Relaxed crystal structures

PtRuTe4 (P2/m), relaxed in r2SCAN:
{"group": "P2/m", "cell": {"a": 5.527, "b": 4.121, "c": 6.477, "beta": 90.41}, "sites": [["Pt", "1a", 0, 0, 0], ["Ru", "1h", 0.5, 0.5, 0.5], ["Te", "2m", 0.229, 0, 0.3739], ["Te", "2n", 0.7151, 0.5, 0.136]]}

RhIrTe4 (P-3m1), relaxed in r2SCAN:
{"group": "P-3m1", "cell": {"a": 3.947, "c": 11.014}, "sites": [["Ir", "1a", 0, 0, 0], ["Rh", "1b", 0, 0, 0.5], ["Te", "2d", "1/3", "2/3", 0.1244], ["Te", "2d", "1/3", "2/3", 0.624]]}

RhIrTe4 (Pmn21), relaxed in r2SCAN:
{"group": "Pmn2_1", "cell": {"a": 4.01, "b": 13.495, "c": 5.412}, "sites": [["Ir", "2a", 0, 0.8842, 0.023], ["Rh", "2a", 0, 0.3844, 0.4843], ["Te", "2a", 0, 0.6994, 0.2362], ["Te", "2a", 0, 0.1988, 0.2679], ["Te", "2a", 0, 0.0575, 0.8042], ["Te", "2a", 0, 0.5567, 0.7054]]}
